Relaxed structures: Cmc21 Sr2Nb2O7(010) on F-43m BeS(110)

3 cells of Sr2Nb2O7(010) on 4 of BeS(110), with [10-1] along [1-10]; the film is strained by +0.3% and −1.7% in the plane and +0.6% along its normal. The learned potential PET-MAD placed the film on the substrate, for up to three pairs of terminations. DFT then relaxed up to 6 Å on each side of the interface, with the rest of the substrate held and the rest of the film rigid, and the same atoms of each slab alone.

The interface (44 Be, 24 Nb, 84 O, 44 S and 24 Sr atoms), relaxed in r2SCAN+rVV10:
220
Lattice="6.8798 0 0 0 9.7294 0 0 0 57.6" pbc="T T F"
S 1.717 3.59 6.623
S 5.157 3.59 6.623
S 1.717 8.455 6.623
S 5.157 8.455 6.623
Be 3.438 4.526 7.115
Be 6.877 4.526 7.115
Be 3.438 9.39 7.115
Be 6.877 9.39 7.115
S 0.002 1.22 8.431
S 3.441 1.22 8.431
Be 1.722 2.434 8.373
Be 5.162 2.434 8.373
S 0.002 6.085 8.431
S 3.441 6.085 8.431
Be 1.722 7.299 8.373
Be 5.162 7.299 8.373
S 1.72 3.641 10.129
S 5.16 3.641 10.129
S 1.72 8.506 10.129
S 5.16 8.506 10.129
Be 0.001 4.861 10.16
Be 3.441 4.861 10.16
Be 0.001 9.726 10.16
Be 3.441 9.726 10.16
S 0 1.216 11.853
S 3.44 1.216 11.853
Be 1.72 2.432 11.853
Be 5.16 2.432 11.853
S 0 6.081 11.853
S 3.44 6.081 11.853
Be 1.72 7.297 11.853
Be 5.16 7.297 11.853
Be 0 0 13.573
Be 3.44 0 13.573
S 1.72 3.649 13.573
S 5.16 3.649 13.573
Be 0 4.865 13.573
Be 3.44 4.865 13.573
S 1.72 8.513 13.573
S 5.16 8.513 13.573
S 0 1.216 15.293
S 3.44 1.216 15.293
Be 1.72 2.432 15.293
Be 5.16 2.432 15.293
S 0 6.081 15.293
S 3.44 6.081 15.293
Be 1.72 7.297 15.293
Be 5.16 7.297 15.293
Be 0 0 17.013
Be 3.44 0 17.013
S 1.72 3.649 17.013
S 5.16 3.649 17.013
Be 0 4.865 17.013
Be 3.44 4.865 17.013
S 1.72 8.513 17.013
S 5.16 8.513 17.013
S 0 1.216 18.733
S 3.44 1.216 18.733
Be 1.72 2.432 18.733
Be 5.16 2.432 18.733
S 0 6.081 18.733
S 3.44 6.081 18.733
Be 1.72 7.297 18.733
Be 5.16 7.297 18.733
S 5.165 3.646 20.423
Be 0.011 4.865 20.436
Be 3.439 4.856 20.43
S 5.158 8.515 20.44
Be 0.009 9.719 20.426
Be 3.435 0.016 20.5
S 1.724 3.633 20.463
S 1.727 8.507 20.452
Be 5.12 2.405 22.122
S 0.007 1.213 22.174
Be 1.761 2.412 22.216
S 0.014 6.106 22.161
S 3.445 6.085 22.164
Be 1.76 7.34 22.23
Be 5.147 7.308 22.168
S 3.445 1.196 22.265
Be 0.05 9.309 23.41
Be 3.44 4.596 23.55
Be 6.869 4.595 23.517
S 5.148 3.571 23.82
S 5.178 8.446 23.884
S 1.772 8.508 23.94
S 1.714 3.63 23.959
Be 3.468 0.009 24.188
O 3.635 0.471 25.725
Sr 5.988 1.464 26.035
O 6.391 3.861 26.321
O 1.481 6.724 26.317
O 3.905 5.235 26.379
Sr 3.958 7.666 26.599
O 1.419 1.874 26.729
O 6.281 8.816 26.681
Sr 1.706 4.396 27.096
Nb 2.846 1.091 27.427
Nb 5.158 4.499 27.474
Nb 0.56 7.707 27.516
O 4.129 2.63 27.586
O 6.087 6.198 27.842
O 2.096 9.015 27.842
O 4.407 0.136 28.856
O 1.907 6.366 28.942
O 6.739 3.546 28.957
O 2.126 1.698 29.336
O 4.323 4.837 29.36
O 6.774 8.215 29.462
Nb 0.736 2.686 30.335
Nb 5.325 9.174 30.292
Nb 2.998 5.892 30.351
Sr 6.456 5.901 30.444
Sr 4.193 2.622 30.451
O 4.232 7.462 30.461
Sr 1.917 9.182 30.489
O 6.538 1.018 30.552
O 2.013 4.166 30.654
O 4.126 0.249 31.66
O 6.42 3.492 31.66
O 1.833 6.735 31.66
O 1.832 1.878 32.085
O 4.125 5.122 32.085
O 6.418 8.365 32.085
O 4.253 2.605 33.182
O 6.546 5.848 33.182
O 1.959 9.091 33.182
Sr 6.465 1.055 33.261
Sr 1.878 4.298 33.261
Sr 4.171 7.541 33.261
Nb 3.014 1.089 33.428
Nb 5.307 4.332 33.428
Nb 0.721 7.575 33.428
O 4.412 0.052 34.342
O 6.705 3.295 34.342
O 2.119 6.538 34.342
O 2.075 1.698 34.873
O 4.368 4.941 34.873
O 6.661 8.184 34.873
O 6.46 1.043 35.929
O 1.873 4.286 35.929
O 4.167 7.529 35.929
Nb 0.568 2.791 36.216
Nb 2.861 6.034 36.216
Nb 5.154 9.277 36.216
O 3.922 0.408 37.232
O 6.215 3.651 37.232
O 1.629 6.894 37.232
Sr 3.838 2.908 37.422
Sr 6.131 6.151 37.422
Sr 1.545 9.394 37.422
O 1.535 2.097 37.647
O 3.828 5.341 37.647
O 6.122 8.584 37.647
O 4.979 2.094 39.502
O 0.392 5.337 39.502
O 2.686 8.58 39.502
Sr 0.402 2.901 39.731
Sr 2.695 6.144 39.731
Sr 4.989 9.387 39.731
O 0.485 0.401 39.915
O 2.778 3.644 39.915
O 5.071 6.888 39.915
Nb 4.006 2.78 40.933
Nb 6.3 6.023 40.933
Nb 1.713 9.266 40.933
O 3.015 1.044 41.221
O 5.308 4.287 41.221
O 0.722 7.53 41.221
O 5.511 1.703 42.281
O 0.924 4.946 42.281
O 3.218 8.189 42.281
O 0.97 0.052 42.808
O 3.264 3.295 42.808
O 5.557 6.538 42.808
Nb 6.459 1.094 43.723
Nb 1.872 4.337 43.723
Nb 4.165 7.58 43.723
Sr 3.026 1.053 43.886
Sr 5.319 4.296 43.886
Sr 0.732 7.539 43.886
O 0.813 2.606 43.967
O 3.106 5.849 43.967
O 5.399 9.093 43.967
O 5.273 1.871 45.069
O 0.687 5.114 45.069
O 2.98 8.357 45.069
O 0.685 0.257 45.493
O 2.979 3.5 45.493
O 5.272 6.743 45.493
O 3.102 0.985 46.6
O 5.395 4.228 46.6
O 0.809 7.471 46.6
Sr 0.748 2.663 46.688
Sr 3.041 5.907 46.688
Sr 5.334 9.15 46.688
Nb 4.176 2.678 46.828
Nb 6.469 5.921 46.828
Nb 1.882 9.165 46.828
O 5.569 1.676 47.741
O 0.982 4.919 47.741
O 3.275 8.162 47.741
O 0.959 0.067 48.293
O 3.252 3.31 48.293
O 5.546 6.553 48.293
O 0.671 2.708 49.334
O 2.964 5.952 49.334
O 5.257 9.195 49.334
Nb 6.26 1.192 49.7
Nb 1.673 4.435 49.7
Nb 3.966 7.678 49.7
Sr 2.672 1.295 50.299
Sr 4.965 4.538 50.299
Sr 0.379 7.782 50.299
O 4.987 2.089 50.605
O 0.4 5.332 50.605
O 2.693 8.575 50.605
O 0.426 0.448 50.985
O 2.719 3.691 50.985
O 5.013 6.934 50.985

The strained slab of Cmc21 Sr2Nb2O7(010) alone (24 Nb, 84 O and 24 Sr atoms), relaxed in r2SCAN+rVV10:
132
Lattice="6.8798 0 0 0 9.7294 0 0 0 38.4" pbc="T T F"
O 3.913 0.407 6.787
O 6.204 3.649 6.787
O 1.62 6.894 6.787
O 1.604 2.041 7.178
O 3.894 5.281 7.177
O 6.19 8.528 7.176
Sr 6.166 1.247 7.456
Sr 1.575 4.491 7.453
Sr 3.873 7.733 7.454
Nb 2.877 1.141 8.083
Nb 5.168 4.383 8.082
Nb 0.582 7.628 8.082
O 6.452 5.908 8.447
O 4.165 2.661 8.453
O 1.868 9.15 8.45
O 4.425 0.04 9.495
O 6.723 3.291 9.495
O 2.131 6.527 9.496
O 2.158 1.647 10.036
O 4.451 4.89 10.036
O 6.744 8.133 10.036
Nb 0.769 2.636 10.954
Nb 3.062 5.878 10.954
Nb 5.355 9.121 10.954
Sr 4.221 2.626 11.091
Sr 6.515 5.869 11.088
Sr 1.929 9.112 11.089
O 6.579 0.952 11.177
O 1.995 4.194 11.182
O 4.287 7.437 11.179
O 4.162 0.22 12.285
O 6.455 3.463 12.285
O 1.869 6.707 12.285
O 1.868 1.85 12.71
O 4.161 5.093 12.71
O 6.454 8.336 12.71
O 4.288 2.576 13.807
O 6.582 5.819 13.807
O 1.995 9.062 13.807
Sr 6.5 1.026 13.886
Sr 1.914 4.269 13.886
Sr 4.207 7.512 13.886
Nb 3.05 1.06 14.053
Nb 5.343 4.303 14.053
Nb 0.757 7.546 14.053
O 4.448 0.023 14.967
O 6.741 3.266 14.967
O 2.154 6.509 14.967
O 2.11 1.669 15.498
O 4.403 4.912 15.498
O 6.697 8.155 15.498
O 6.495 1.014 16.554
O 1.909 4.257 16.554
O 4.202 7.5 16.554
Nb 0.603 2.762 16.841
Nb 2.897 6.005 16.841
Nb 5.19 9.249 16.841
O 3.958 0.379 17.857
O 6.251 3.622 17.857
O 1.664 6.865 17.857
Sr 3.874 2.879 18.047
Sr 6.167 6.122 18.047
Sr 1.58 9.365 18.047
O 1.571 2.069 18.272
O 3.864 5.312 18.272
O 6.157 8.555 18.272
O 5.014 2.065 20.128
O 0.428 5.308 20.128
O 2.721 8.551 20.128
Sr 0.438 2.872 20.356
Sr 2.731 6.115 20.356
Sr 5.024 9.358 20.356
O 0.521 0.372 20.54
O 2.814 3.615 20.54
O 5.107 6.859 20.54
Nb 4.042 2.751 21.558
Nb 6.335 5.994 21.558
Nb 1.749 9.237 21.558
O 3.05 1.015 21.846
O 5.344 4.258 21.846
O 0.757 7.501 21.846
O 5.547 1.674 22.906
O 0.96 4.917 22.906
O 3.253 8.16 22.906
O 1.006 0.023 23.433
O 3.299 3.266 23.433
O 5.593 6.509 23.433
Nb 6.494 1.065 24.348
Nb 1.908 4.309 24.348
Nb 4.201 7.552 24.348
Sr 3.061 1.024 24.511
Sr 5.355 4.267 24.511
Sr 0.768 7.51 24.511
O 0.848 2.578 24.592
O 3.142 5.821 24.592
O 5.435 9.064 24.592
O 5.309 1.842 25.694
O 0.722 5.085 25.694
O 3.015 8.328 25.694
O 0.721 0.228 26.119
O 3.014 3.471 26.119
O 5.308 6.714 26.119
O 3.138 0.956 27.226
O 5.431 4.199 27.226
O 0.845 7.443 27.226
Sr 0.783 2.635 27.313
Sr 3.076 5.878 27.313
Sr 5.37 9.121 27.313
Nb 4.211 2.649 27.453
Nb 6.504 5.893 27.453
Nb 1.918 9.136 27.453
O 5.604 1.647 28.366
O 1.018 4.89 28.366
O 3.311 8.133 28.366
O 0.995 0.038 28.918
O 3.288 3.281 28.918
O 5.582 6.524 28.918
O 0.707 2.68 29.959
O 3 5.923 29.959
O 5.293 9.166 29.959
Nb 6.295 1.163 30.326
Nb 1.709 4.406 30.326
Nb 4.002 7.649 30.326
Sr 2.708 1.266 30.924
Sr 5.001 4.51 30.924
Sr 0.414 7.753 30.924
O 5.022 2.06 31.231
O 0.436 5.303 31.231
O 2.729 8.546 31.231
O 0.462 0.419 31.61
O 2.755 3.662 31.61
O 5.048 6.905 31.61
